Relaxed surfaces of BFeO3 (R-3c)

Miller indices refer to the conventional cell with roughly a = 4.6 Å, c = 14.5 Å. A slab's termination, or an adsorbate's site, needn't be the most stable one. Unless it was free, the lattice is the bulk crystal's, which may come from another functional.

A (10-14) slab (8 B, 8 Fe and 24 O atoms), relaxed in r2SCAN:
40
Lattice="4.624 0 0 0 7.1989 0 0 0 23.7981" pbc="T T F"
O 0.793 1.497 7.116
O 3.831 5.096 7.116
O 3.282 2.405 7.746
O 1.342 6.004 7.746
B 0.05 2.396 7.793
B 4.574 5.996 7.793
Fe 2.221 0.637 7.977
Fe 2.403 4.236 7.976
O 0.7 3.329 8.627
O 3.924 6.928 8.627
O 1.611 0.903 9.807
O 3.013 4.503 9.807
O 3.69 1.794 10.542
Fe 0.04 3.569 10.516
O 0.934 5.394 10.542
Fe 4.584 7.168 10.516
B 2.317 1.799 10.591
B 2.307 5.399 10.591
O 1.634 2.689 11.377
O 2.99 6.288 11.377
O 0.678 0.281 12.421
O 3.946 3.881 12.421
B 4.619 1.171 13.207
B 0.005 4.77 13.207
O 3.246 1.176 13.256
Fe 2.352 3.001 13.282
O 1.378 4.775 13.256
Fe 2.272 6.6 13.283
O 0.701 2.067 13.991
O 3.923 5.666 13.991
O 3.012 3.241 15.171
O 1.612 6.84 15.171
Fe 0.091 2.333 15.821
Fe 4.533 5.933 15.822
B 2.262 0.574 16.005
B 2.362 4.173 16.005
O 3.654 0.565 16.052
O 0.97 4.165 16.052
O 1.519 1.473 16.682
O 3.104 5.073 16.682
